Relaxed crystal structures

LiZn2GaS4 (I-42m), relaxed in HSE06:
{"group": "I-42m", "cell": {"a": 5.488, "c": 10.632}, "sites": [["Li", "2a", 0, 0, 0], ["Zn", "4d", 0, 0.5, 0.25], ["Ga", "2b", 0, 0, 0.5], ["S", "8i", 0.24, 0.24, 0.3756]]}

MgZnSeS (R3m), relaxed in HSE06:
{"group": "R3m", "cell": {"a": 4.024, "c": 19.677}, "sites": [["S", "3a", 0, 0, 0], ["Zn", "3a", 0, 0, 0.1195], ["Se", "3a", 0, 0, 0.4959], ["Mg", "3a", 0, 0, 0.6274]]}
